Relaxed structures from a DFT study of an N vacancy near the interface of Si3N4 on the polar faces of GaN

They can include metastable forms and reference structures, such as a clean host or a free molecule. Learned potentials proposed many of the starting structures, and made any amorphous part.

A periodic cell (Ga75H21N145Si50, charge +2, net moment 1 μB), relaxed in r2SCAN:
291
Lattice="11.4786 0 0 -0.4415 11.4701 0 -0.2932 -0.2245 23.9293" pbc="T T T"
H 7.289 10.375 0.053
N 10.195 1.22 0.447
N 0.068 6.635 0.51
N 9.208 4.413 0.682
N 6.127 4.963 0.739
N 7.043 1.97 0.781
N 3.868 2.699 0.833
N 0.785 3.57 0.837
N 3.084 5.78 0.83
N 10.586 9.64 0.789
N 1.746 0.438 0.862
N 8.328 7.359 0.912
N 5.293 8.089 0.921
N 2.215 8.875 0.867
N 7.47 10.417 1.042
N 4.421 11.176 0.977
Ga 8.777 2.513 1.275
Ga 10.165 7.844 1.343
Ga 0.446 1.677 1.375
Ga 5.727 3.157 1.426
Ga 10.979 4.886 1.421
Ga 7.855 5.564 1.447
Ga 4.766 6.268 1.426
Ga 1.818 7.037 1.364
Ga 0.883 10.193 1.42
Ga 9.286 10.969 1.353
Ga 2.613 4.097 1.462
Ga 3.959 9.357 1.55
Ga 6.633 0.314 1.564
Ga 3.4 0.922 1.554
Ga 7.034 8.623 1.573
N 0.382 1.747 3.341
N 8.824 2.514 3.275
N 10.992 4.842 3.332
N 1.719 7.097 3.343
N 10.132 7.853 3.299
N 9.256 10.944 3.315
N 5.681 3.26 3.371
N 2.597 4.011 3.398
N 7.891 5.555 3.362
N 4.835 6.323 3.383
N 0.844 10.134 3.38
N 6.588 0.217 3.477
N 3.496 0.964 3.468
N 7.031 8.623 3.47
N 3.94 9.375 3.453
Ga 1.698 0.458 4.025
Ga 10.119 1.247 4.007
Ga 7.047 2.021 4.009
Ga 0.827 3.518 3.999
Ga 9.234 4.282 3.982
Ga 6.123 5.037 4.023
Ga 3.044 5.815 3.991
Ga -0.027 6.611 4.014
Ga 8.377 7.338 4.014
Ga 2.146 8.867 4.038
Ga 10.561 9.648 3.99
Ga 7.499 10.427 4.044
Ga 3.925 2.755 4.056
Ga 5.259 8.086 4.073
Ga 4.379 11.17 4.092
N 0.825 3.519 5.95
N 9.23 4.284 5.927
N 3.035 5.814 5.946
N 8.362 7.35 5.95
N 10.547 9.654 5.942
N 1.701 0.467 5.982
N 10.109 1.234 5.963
N 7.026 2.005 5.958
N 3.919 2.759 5.994
N 6.13 5.041 5.958
N -0.051 6.592 5.955
N 5.246 8.102 5.998
N 2.145 8.884 5.979
N 7.477 10.419 5.981
N 4.362 11.171 6.024
Ga 6.581 0.218 6.612
Ga 3.461 0.978 6.632
Ga 0.393 1.744 6.633
Ga 8.784 2.506 6.598
Ga 5.688 3.259 6.607
Ga 2.588 4.035 6.604
Ga 10.994 4.799 6.585
Ga 7.899 5.563 6.56
Ga 4.798 6.308 6.599
Ga 1.724 7.094 6.593
Ga 10.117 7.884 6.6
Ga 7.024 8.628 6.582
Ga 3.911 9.378 6.617
Ga 0.824 10.158 6.632
Ga 9.238 10.919 6.62
N 8.766 2.506 8.545
N 10.996 4.8 8.535
N 7.887 5.578 8.493
N 4.794 6.299 8.542
N 1.719 7.098 8.53
N 10.114 7.915 8.547
N 7.006 8.635 8.52
N 6.557 0.203 8.567
N 3.453 0.98 8.587
N 0.396 1.737 8.602
N 5.674 3.248 8.552
N 2.58 4.028 8.558
N 3.899 9.367 8.553
N 0.824 10.161 8.601
N 9.225 10.919 8.575
Ga 9.208 4.313 9.118
Ga 6.136 5.031 9.146
Ga -0.053 6.61 9.128
Ga 8.341 7.364 9.118
Ga 5.243 8.094 9.129
Ga 10.093 1.236 9.195
Ga 6.998 1.986 9.19
Ga 3.902 2.766 9.21
Ga 0.834 3.526 9.233
Ga 3.017 5.811 9.183
Ga 2.14 8.866 9.212
Ga 7.453 10.404 9.18
Ga 4.327 11.151 9.166
Ga 1.713 0.456 9.283
Ga 10.551 9.687 9.28
N 9.187 4.351 11.04
N -0.071 6.644 11.048
N 8.341 7.391 11.034
N 10.062 1.25 11.135
N 6.139 5.002 11.093
N 3.001 5.81 11.126
N 5.247 8.066 11.065
N 7.431 10.401 11.145
N 4.276 11.105 11.11
N 6.983 1.961 11.161
N 3.894 2.773 11.175
N 0.816 3.535 11.228
N 2.143 8.838 11.167
N 1.726 0.445 11.288
N 10.554 9.752 11.316
Ga 10.947 4.875 11.629
Ga 6.482 0.149 11.711
Ga 8.766 2.573 11.674
Ga 7.864 5.637 11.697
Ga 4.793 6.271 11.665
Ga 10.085 7.909 11.726
Ga 6.996 8.602 11.694
Ga 3.927 9.29 11.728
Ga 3.507 0.982 11.813
Ga 0.342 1.726 11.848
Ga 5.673 3.242 11.761
Ga 1.666 7.053 11.784
Ga 2.584 4.067 11.893
Ga 9.121 11.006 11.851
Ga 0.925 10.107 11.984
H 0.183 1.535 13.385
N 6.065 -0.083 13.539
H 3.95 1.194 13.471
N 8.911 2.961 13.524
N 10.764 5.195 13.561
N 8.052 5.793 13.62
N 4.989 6.134 13.561
N 9.98 7.825 13.631
N 6.97 8.319 13.597
N 1.382 7.109 13.71
N 4.041 8.685 13.726
N 5.549 3.173 13.837
N 2.908 4.29 13.773
N 8.967 -0.006 13.924
N 1.564 9.803 13.931
H -0.045 4.53 13.973
H 6.516 3.408 14.086
Si 9.115 4.58 14.053
Si 8.376 7.429 14.136
H 4.233 9.632 14.089
Si -0.238 6.82 14.23
Si 5.48 7.63 14.167
Si 4.515 4.686 14.287
H 0.408 2.672 14.393
Si 2.373 8.309 14.429
Si 5.478 1.297 14.461
H 9.276 10.975 14.46
Si 6.909 11.175 14.63
Si 8.769 1.713 14.66
N 0.521 3.378 15.13
N 7.177 1.383 15.223
Si 2.146 3.888 15.235
Si 0.852 10.581 15.197
N 1.477 0.79 15.472
N 10.623 10.637 15.617
N 9.166 4.323 15.721
N 3.356 2.715 15.797
N 4.599 0.448 15.894
N 10.033 1.817 15.862
N 5.681 7.662 15.888
N 8.433 7.859 15.857
N 4.643 4.881 16.015
N -0.404 6.737 15.983
N 6.569 10.233 16.02
Si 10.56 3.428 16.124
N 2.788 7.951 16.122
Si -0.163 0.796 16.204
Si 2.983 1.155 16.223
H 9.024 5.113 16.334
N 1.931 5.172 16.439
Si 7.009 8.608 16.439
H 6.594 2.184 16.742
Si 4.587 3.369 16.815
Si 9.794 7.549 16.845
N 1.227 9.979 16.829
Si 4.359 7.871 16.883
Si 5.138 10.844 16.911
Si 0.459 5.681 17.123
Si 3.432 5.337 17.208
Si -0.421 10.182 17.229
N 5.933 2.584 17.444
Si 2.447 9.069 17.462
N 4.168 9.528 17.497
N 11.038 4.128 17.584
H 6.812 6.022 17.801
N 2.561 1.243 17.885
N 10.237 8.901 17.864
N -0.186 0.309 17.955
H 1.732 0.709 18.127
N 9.409 6.408 18.053
N 4.084 6.633 18.107
N 3.618 3.891 18.177
N 6.984 8.785 18.176
N 6.486 0.115 18.37
N 0.572 6.664 18.544
Si 7.95 5.963 18.734
Si 6.004 1.697 18.894
Si 2.82 2.582 18.885
Si 7.203 10.384 18.929
Si 10.054 3.834 19.009
N 9.598 2.17 19.13
N 2.026 8.709 19.149
Si 10.322 0.642 19.383
N 8.396 4.445 19.352
Si 10.566 6.434 19.356
Si 10.041 9.251 19.538
N 8.865 10.656 19.464
H 8.712 2.186 19.634
Si 6.496 8.043 19.699
N 4.263 1.882 19.813
Si 4.258 6.146 19.812
Si 1.573 7.196 19.862
N 1.573 2.976 20.025
N 10.98 4.883 20.042
Si 1.721 10.121 20.113
N 5.422 4.798 20.162
N 2.556 5.797 20.219
N 7.511 6.802 20.214
N 6.595 2.517 20.29
N 9.912 7.74 20.282
N -0.008 9.918 20.305
N 4.911 7.731 20.366
N 6.522 9.695 20.373
N 2.105 0.342 20.494
Si 7.146 4.162 20.458
N 3.534 10.32 20.497
Si 1.191 4.602 20.592
Si 5.011 3.202 20.728
Si 3.759 0.502 20.832
H -0.329 10.659 20.942
Si 4.852 9.369 20.977
N 10.969 0.891 21.128
Si 1.105 1.578 21.072
Si 8.729 7.32 21.447
N 0.739 7.351 21.504
H 0.202 8.214 21.456
Si 7.279 10.039 21.956
N 8.343 0.232 22.189
N 7.359 4.334 22.188
N 4.523 3.474 22.337
N 0.81 4.793 22.296
N 9.583 5.992 22.324
N 8.22 8.694 22.276
N 4.109 0.825 22.455
Si 9.815 1.222 22.535
N 10.128 3.007 22.517
H 5.346 6.022 22.516
N 5.479 9.992 22.499
H 7.58 0.751 22.648
N 1.668 2.231 22.566
Si -0.119 6.214 22.631
Si 8.988 4.38 22.847
Si 5.75 4.668 22.933
Si 3.413 2.309 23.066
Si 0.393 3.334 23.054
Si 4.098 10.782 23.206
H 10.247 9.421 23.698
H 7.973 7.288 23.832
H 5.026 7.929 23.833
H 1.992 8.689 23.778

A periodic cell (Ga75H21N145Si50, net moment 1 μB), relaxed in r2SCAN:
291
Lattice="11.4786 0 0 -0.4415 11.4701 0 -0.2932 -0.2245 23.9293" pbc="T T T"
H 7.293 10.246 0.037
N 10.164 1.197 0.449
N 0.033 6.585 0.529
N 9.187 4.371 0.688
N 1.686 0.397 0.85
N 7.004 1.927 0.793
N 3.863 2.655 0.79
N 0.775 3.52 0.82
N 6.118 4.936 0.753
N 2.165 8.819 0.844
N 10.539 9.601 0.783
N 4.284 11.064 0.834
N 3.062 5.738 0.853
N 8.298 7.322 0.923
N 5.26 8.048 0.911
N 7.423 10.37 1.028
Ga 8.745 2.465 1.253
Ga 10.135 7.801 1.336
Ga 9.238 10.942 1.327
Ga 6.526 0.239 1.448
Ga 0.405 1.645 1.36
Ga 5.694 3.127 1.399
Ga 2.603 4.035 1.427
Ga 10.964 4.834 1.406
Ga 7.837 5.524 1.448
Ga 4.752 6.228 1.41
Ga 1.784 6.99 1.352
Ga 0.844 10.146 1.392
Ga 3.364 0.879 1.474
Ga 3.908 9.299 1.522
Ga 6.996 8.58 1.568
N 0.354 1.718 3.338
N 8.796 2.481 3.27
N 10.97 4.806 3.329
N 1.692 7.063 3.344
N 10.105 7.822 3.302
N 9.221 10.916 3.304
N 6.532 0.174 3.403
N 3.468 0.929 3.418
N 5.653 3.234 3.361
N 2.575 3.973 3.383
N 7.871 5.525 3.371
N 4.814 6.293 3.382
N 3.906 9.339 3.434
N 0.813 10.099 3.367
N 7.001 8.589 3.47
Ga 1.676 0.427 3.993
Ga 10.091 1.217 3.994
Ga 7.012 1.974 3.958
Ga 3.901 2.715 4.029
Ga 0.808 3.487 3.988
Ga 9.211 4.246 3.974
Ga 6.1 5.005 4.014
Ga 3.021 5.779 3.97
Ga -0.053 6.577 4.007
Ga 8.351 7.31 4.011
Ga 2.116 8.835 4.025
Ga 10.529 9.621 3.976
Ga 7.455 10.406 4.008
Ga 5.228 8.057 4.063
Ga 4.342 11.138 4.06
N 7.004 1.976 5.931
N 0.807 3.499 5.947
N 9.212 4.264 5.928
N 3.016 5.792 5.94
N 10.524 9.634 5.937
N 1.682 0.445 5.965
N 10.089 1.213 5.959
N 3.898 2.733 5.979
N 6.111 5.02 5.958
N -0.071 6.571 5.956
N 8.341 7.332 5.953
N 5.223 8.083 5.996
N 2.123 8.863 5.973
N 7.45 10.403 5.96
N 4.339 11.15 6.004
Ga 6.556 0.199 6.599
Ga 3.441 0.956 6.622
Ga 0.376 1.722 6.624
Ga 8.759 2.484 6.585
Ga 5.67 3.233 6.591
Ga 2.572 4.014 6.597
Ga 10.976 4.778 6.585
Ga 7.881 5.543 6.558
Ga 4.778 6.287 6.596
Ga 1.706 7.073 6.59
Ga 10.099 7.865 6.599
Ga 7.002 8.613 6.574
Ga 3.888 9.361 6.61
Ga 0.803 10.14 6.623
Ga 9.213 10.901 6.61
N 8.752 2.498 8.54
N 5.661 3.238 8.544
N 10.985 4.792 8.539
N 7.874 5.568 8.496
N 4.781 6.29 8.544
N 1.708 7.09 8.533
N 6.992 8.628 8.517
N 6.542 0.196 8.562
N 3.438 0.969 8.579
N 0.383 1.727 8.599
N 2.568 4.02 8.556
N 10.102 7.904 8.55
N 3.883 9.359 8.551
N 0.81 10.151 8.597
N 9.21 10.909 8.571
Ga 9.198 4.305 9.126
Ga -0.062 6.603 9.14
Ga 8.327 7.356 9.121
Ga 5.228 8.088 9.133
Ga 10.08 1.228 9.196
Ga 6.986 1.981 9.19
Ga 3.89 2.755 9.213
Ga 0.823 3.517 9.238
Ga 6.123 5.021 9.151
Ga 3.004 5.804 9.192
Ga 2.126 8.86 9.224
Ga 7.439 10.398 9.185
Ga 4.312 11.143 9.173
Ga 1.701 0.445 9.288
Ga 10.539 9.68 9.286
N 9.186 4.358 11.049
N 8.333 7.391 11.037
N 10.055 1.251 11.136
N 6.133 5.003 11.101
N 2.994 5.816 11.136
N -0.069 6.648 11.061
N 5.238 8.071 11.069
N 4.27 11.107 11.112
N 6.983 1.972 11.162
N 3.886 2.773 11.171
N 0.811 3.538 11.234
N 2.136 8.845 11.183
N 7.425 10.404 11.153
N 1.716 0.441 11.282
N 10.548 9.753 11.32
Ga 6.473 0.161 11.715
Ga 8.767 2.58 11.691
Ga 10.948 4.881 11.655
Ga 7.86 5.64 11.72
Ga 4.788 6.278 11.682
Ga 10.079 7.91 11.737
Ga 6.989 8.602 11.706
Ga 3.493 0.982 11.85
Ga 5.66 3.24 11.772
Ga 1.666 7.062 11.821
Ga 3.921 9.296 11.753
Ga 0.339 1.725 11.857
Ga 2.582 4.069 11.91
Ga 9.119 11.008 11.87
Ga 0.92 10.114 12.021
H 0.196 1.536 13.394
N 6.081 -0.033 13.543
H 3.855 1.168 13.451
N 8.959 2.973 13.538
N 10.78 5.225 13.587
N 8.066 5.801 13.64
N 4.997 6.153 13.571
N 9.976 7.845 13.637
N 6.968 8.32 13.602
N 1.388 7.145 13.743
N 4.038 8.709 13.75
N 2.905 4.318 13.781
N 9.013 -0.006 13.935
N 5.55 3.179 13.851
H -0.029 4.56 14.007
N 1.553 9.829 13.974
H 6.518 3.431 14.085
Si 9.139 4.595 14.081
H 4.239 9.651 14.121
Si 8.38 7.449 14.165
Si 5.476 7.649 14.199
Si 4.507 4.713 14.312
Si -0.234 6.862 14.266
H 0.431 2.681 14.448
Si 5.546 1.331 14.518
Si 2.368 8.35 14.495
H 9.313 10.968 14.483
Si 6.937 11.185 14.627
Si 8.835 1.722 14.682
N 7.239 1.4 15.21
N 0.535 3.415 15.155
Si 2.156 3.936 15.266
Si 0.875 10.602 15.271
N 1.505 0.813 15.503
N 9.184 4.341 15.746
N 10.65 10.657 15.688
N 3.365 2.767 15.818
N 4.643 0.508 15.904
N 10.077 1.846 15.905
N 5.669 7.701 15.913
N 8.44 7.904 15.875
N 4.628 4.933 16.022
N -0.401 6.82 16.013
N 6.561 10.24 15.982
Si 10.593 3.472 16.176
N 2.783 8.045 16.186
Si -0.12 0.818 16.287
Si 3.01 1.205 16.252
H 9.026 5.13 16.36
N 1.927 5.247 16.436
Si 7.008 8.641 16.47
H 6.626 2.425 16.552
Si 4.591 3.425 16.861
Si 9.794 7.622 16.898
Si 4.349 7.942 16.921
N 1.253 10.017 16.916
Si 5.19 10.91 16.951
Si 3.425 5.399 17.22
Si 0.471 5.769 17.158
N 6.032 2.724 17.345
Si -0.394 10.214 17.315
N 11.055 4.232 17.607
Si 2.47 9.162 17.639
N 4.195 9.6 17.564
H 6.837 6.057 17.795
N 2.616 1.315 17.897
N -0.154 0.328 18.012
N 10.256 8.946 17.957
N 9.416 6.465 18.082
N 4.057 6.697 18.122
N 3.599 3.96 18.18
N 7.005 8.823 18.187
N 6.625 0.163 18.28
H 2.05 0.583 18.301
N 0.6 6.776 18.579
Si 6.746 1.875 18.661
H 8.75 2.156 18.753
Si 7.943 6.032 18.767
Si 2.805 2.652 18.932
Si 7.258 10.422 18.945
Si 10.088 3.906 19.067
N 9.728 2.245 19.169
Si 10.376 0.703 19.439
N 8.407 4.506 19.373
Si 10.578 6.517 19.386
N 2.111 8.821 19.389
N 8.91 10.717 19.51
Si 6.442 8.15 19.746
Si 10.05 9.309 19.661
Si 4.263 6.224 19.84
Si 1.599 7.232 19.948
N 3.996 2.087 20.013
N 1.447 2.98 19.979
N 10.994 4.974 20.069
N 6.538 2.586 20.232
N 5.421 4.884 20.178
N 7.46 6.871 20.226
N 2.558 5.814 20.256
N 9.87 7.764 20.326
N 4.851 7.851 20.343
N 6.521 9.78 20.355
N 2.246 0.218 20.494
Si 7.136 4.19 20.462
Si 1.18 4.601 20.605
N -0.077 9.869 20.622
Si 3.99 0.487 20.672
Si 4.974 3.255 20.671
Si 1.677 9.987 20.668
Si 1.23 1.516 21.04
Si 4.582 9.543 20.968
N 11.042 0.903 21.144
H -0.412 10.704 21.126
N 0.686 7.315 21.544
Si 8.667 7.352 21.47
H 0.141 8.178 21.519
N 2.976 9.651 21.908
Si 7.176 10.06 21.942
N 8.338 0.243 22.182
N 7.359 4.334 22.197
N 4.573 3.507 22.342
N 0.795 4.771 22.314
N 9.546 5.993 22.349
N 8.141 8.714 22.313
N 4.148 0.818 22.401
Si 9.811 1.217 22.503
N 1.717 2.225 22.534
N 10.122 2.994 22.519
N 5.443 10.008 22.484
H 7.575 0.796 22.596
H 5.392 6.052 22.566
Si -0.159 6.179 22.631
Si 8.975 4.366 22.845
Si 5.754 4.667 22.931
Si 3.479 2.288 22.986
Si 0.409 3.287 23.024
Si 3.973 10.731 23.026
H 10.188 9.376 23.69
H 7.939 7.257 23.843
H 5 7.903 23.821
H 1.963 8.625 23.751

A periodic cell (Ga75H21N145Si50, charge -1), relaxed in r2SCAN:
291
Lattice="11.4786 0 0 -0.4415 11.4701 0 -0.2932 -0.2245 23.9293" pbc="T T T"
H 7.303 10.251 0.039
N 10.166 1.196 0.471
N 0.036 6.583 0.53
N 9.193 4.366 0.687
N 6.124 4.931 0.736
N 7.011 1.924 0.802
N 3.878 2.655 0.781
N 0.784 3.518 0.829
N 2.168 8.816 0.84
N 10.54 9.6 0.783
N 4.287 11.063 0.828
N 1.689 0.395 0.864
N 3.067 5.735 0.858
N 8.301 7.319 0.919
N 5.264 8.046 0.904
N 7.426 10.367 1.032
Ga 8.756 2.459 1.248
Ga 1.785 6.986 1.344
Ga 10.138 7.796 1.328
Ga 9.24 10.943 1.327
Ga 6.528 0.235 1.441
Ga 0.405 1.644 1.361
Ga 5.702 3.127 1.39
Ga 2.61 4.027 1.419
Ga 10.969 4.831 1.401
Ga 7.842 5.518 1.435
Ga 4.762 6.222 1.395
Ga 0.845 10.142 1.387
Ga 3.372 0.881 1.464
Ga 3.91 9.298 1.512
Ga 6.999 8.577 1.562
N 0.355 1.714 3.342
N 8.797 2.478 3.273
N 10.971 4.802 3.328
N 1.693 7.059 3.341
N 10.104 7.818 3.3
N 9.221 10.911 3.308
N 6.533 0.169 3.402
N 3.471 0.927 3.414
N 5.655 3.231 3.358
N 2.578 3.968 3.38
N 7.872 5.521 3.365
N 4.817 6.289 3.374
N 3.907 9.335 3.428
N 0.812 10.093 3.366
N 7.001 8.585 3.467
Ga 1.678 0.423 3.984
Ga 10.091 1.213 3.993
Ga 7.013 1.97 3.952
Ga 3.903 2.712 4.024
Ga 0.81 3.484 3.983
Ga 9.211 4.243 3.969
Ga 6.102 5.001 4.008
Ga 3.024 5.774 3.96
Ga -0.053 6.573 4.002
Ga 8.351 7.305 4.005
Ga 2.117 8.829 4.018
Ga 10.528 9.616 3.973
Ga 7.454 10.402 4.005
Ga 5.228 8.052 4.057
Ga 4.343 11.134 4.053
N 7 1.971 5.928
N 0.805 3.495 5.944
N 9.208 4.259 5.926
N 3.015 5.787 5.934
N 10.519 9.629 5.935
N 1.68 0.439 5.96
N 10.085 1.207 5.958
N 3.897 2.728 5.976
N 6.109 5.015 5.954
N -0.074 6.566 5.953
N 8.337 7.326 5.95
N 5.22 8.078 5.992
N 2.122 8.857 5.968
N 7.446 10.399 5.959
N 4.336 11.144 5.999
Ga 6.552 0.195 6.598
Ga 3.438 0.95 6.618
Ga 0.372 1.718 6.618
Ga 8.755 2.479 6.583
Ga 5.667 3.228 6.589
Ga 2.57 4.009 6.593
Ga 10.973 4.773 6.581
Ga 7.877 5.537 6.557
Ga 4.776 6.282 6.592
Ga 1.704 7.067 6.584
Ga 10.095 7.86 6.597
Ga 6.998 8.609 6.572
Ga 3.886 9.356 6.607
Ga 0.799 10.133 6.616
Ga 9.208 10.895 6.609
N 8.745 2.493 8.538
N 5.654 3.232 8.541
N 10.979 4.786 8.535
N 7.866 5.561 8.494
N 4.776 6.284 8.54
N 1.703 7.083 8.527
N 10.095 7.897 8.547
N 6.986 8.624 8.516
N 3.877 9.354 8.546
N 6.535 0.192 8.56
N 3.432 0.961 8.573
N 0.374 1.723 8.59
N 2.563 4.013 8.552
N 0.802 10.14 8.586
N 9.201 10.903 8.57
Ga 9.192 4.299 9.127
Ga -0.067 6.595 9.138
Ga 8.32 7.349 9.12
Ga 5.221 8.083 9.131
Ga 10.072 1.223 9.195
Ga 6.979 1.976 9.193
Ga 3.883 2.745 9.214
Ga 0.816 3.509 9.236
Ga 6.116 5.013 9.155
Ga 2.998 5.796 9.19
Ga 2.119 8.854 9.219
Ga 7.429 10.396 9.192
Ga 4.305 11.138 9.179
Ga 1.69 0.436 9.277
Ga 10.532 9.674 9.285
N 9.179 4.352 11.049
N 8.322 7.382 11.034
N 10.043 1.246 11.133
N 6.124 4.991 11.105
N 2.987 5.81 11.13
N -0.077 6.639 11.056
N 5.229 8.064 11.064
N 4.26 11.102 11.114
N 1.691 0.426 11.248
N 6.975 1.97 11.162
N 3.875 2.761 11.166
N 0.803 3.53 11.229
N 2.127 8.837 11.175
N 7.407 10.405 11.161
N 10.535 9.745 11.314
Ga 6.452 0.167 11.735
Ga 8.76 2.575 11.698
Ga 10.941 4.874 11.661
Ga 7.851 5.631 11.727
Ga 4.78 6.272 11.681
Ga 10.069 7.902 11.734
Ga 6.98 8.597 11.703
Ga 0.333 1.712 11.849
Ga 5.643 3.225 11.779
Ga 1.659 7.056 11.818
Ga 3.911 9.293 11.751
Ga 3.457 0.966 11.868
Ga 2.577 4.058 11.907
Ga 9.108 11.003 11.878
Ga 0.911 10.108 12.016
H 3.642 1.105 13.434
H 0.204 1.521 13.385
N 8.959 2.967 13.542
N 6.072 0.027 13.57
N 10.774 5.223 13.588
N 8.06 5.793 13.645
N 4.994 6.153 13.568
N 9.967 7.839 13.629
N 6.963 8.314 13.595
N 1.381 7.143 13.735
N 4.036 8.711 13.742
N 2.897 4.325 13.771
N 9.023 -0.016 13.928
N 5.548 3.174 13.875
H -0.039 4.556 14.018
N 1.545 9.823 13.963
H 6.517 3.453 14.076
Si 9.138 4.589 14.093
H 4.231 9.652 14.121
Si 8.373 7.446 14.166
Si 5.472 7.65 14.2
Si 4.491 4.721 14.317
Si -0.241 6.863 14.266
H 0.427 2.675 14.46
Si 2.362 8.347 14.492
H 9.322 10.955 14.482
Si 5.631 1.375 14.618
Si 6.947 11.189 14.63
Si 8.865 1.718 14.694
N 0.525 3.425 15.146
N 7.289 1.395 15.248
Si 2.141 3.948 15.259
Si 0.871 10.598 15.263
N 1.506 0.805 15.502
N 10.648 10.65 15.671
N 3.344 2.778 15.808
N 9.178 4.329 15.757
N 4.656 0.54 15.932
N 10.104 1.846 15.902
N 5.668 7.701 15.91
N 8.433 7.905 15.869
N 4.601 4.951 16.019
N -0.409 6.831 16.004
N 6.555 10.238 15.974
Si 10.6 3.473 16.203
N 2.788 8.044 16.175
Si -0.116 0.805 16.304
Si 3.002 1.216 16.255
H 9.021 5.115 16.376
N 1.916 5.272 16.41
Si 7.005 8.645 16.472
H 6.715 2.878 16.611
Si 4.547 3.447 16.859
Si 9.786 7.622 16.896
Si 4.349 7.946 16.918
N 1.246 9.997 16.9
Si 5.198 10.921 16.972
Si 3.398 5.419 17.219
Si 0.464 5.777 17.154
N 6.001 2.807 17.334
Si -0.403 10.198 17.302
N 11.073 4.261 17.608
Si 2.468 9.163 17.637
N 4.191 9.605 17.552
H 6.85 6.052 17.809
N 2.578 1.333 17.893
N 10.243 8.941 17.95
N -0.158 0.295 18.006
N 9.419 6.469 18.076
N 4.051 6.705 18.121
H 8.186 2.121 18.151
N 3.555 3.975 18.177
N 7 8.833 18.184
N 6.61 0.164 18.287
H 1.971 0.62 18.273
Si 6.825 1.901 18.565
N 0.612 6.8 18.564
Si 7.958 6.029 18.781
Si 2.798 2.654 18.945
Si 7.263 10.439 18.949
Si 10.127 3.864 19.104
N 9.942 2.28 19.299
Si 10.372 0.742 19.444
N 8.448 4.526 19.398
Si 10.59 6.518 19.376
N 2.127 8.826 19.387
N 8.916 10.716 19.518
Si 6.45 8.156 19.742
Si 10.052 9.315 19.658
Si 4.277 6.214 19.839
Si 1.608 7.236 19.943
N 4.032 2.067 19.97
N 1.489 2.984 20.032
N 11.028 5.001 20.072
N 6.582 2.566 20.171
N 5.442 4.87 20.163
N 7.468 6.887 20.227
N 2.571 5.823 20.262
N 4.861 7.848 20.338
N 9.881 7.764 20.322
Si 7.18 4.153 20.445
N 6.526 9.783 20.357
N 2.256 0.22 20.499
Si 5.019 3.226 20.628
Si 1.194 4.605 20.614
N -0.066 9.86 20.612
Si 4.002 0.481 20.654
Si 1.68 9.989 20.664
Si 4.587 9.539 20.963
Si 1.228 1.503 21.067
H -0.403 10.703 21.12
N 11.073 0.831 21.235
Si 8.676 7.353 21.462
H 0.152 8.183 21.521
N 0.7 7.321 21.552
N 2.979 9.643 21.912
Si 7.188 10.056 21.942
N 8.351 0.227 22.208
N 7.379 4.303 22.189
N 4.607 3.481 22.312
N 0.81 4.772 22.328
N 8.15 8.707 22.322
N 4.162 0.813 22.39
N 9.552 5.989 22.351
Si 9.839 1.197 22.501
N 10.144 2.984 22.54
N 5.45 9.998 22.487
H 7.584 0.792 22.594
N 1.736 2.221 22.557
H 5.416 6.038 22.55
Si -0.153 6.177 22.618
Si 8.994 4.354 22.836
Si 5.774 4.649 22.903
Si 3.497 2.285 22.97
Si 0.421 3.283 23.028
Si 3.978 10.725 23.014
H 1.964 8.623 23.747
H 10.184 9.377 23.69
H 7.945 7.261 23.839
H 5.007 7.907 23.815
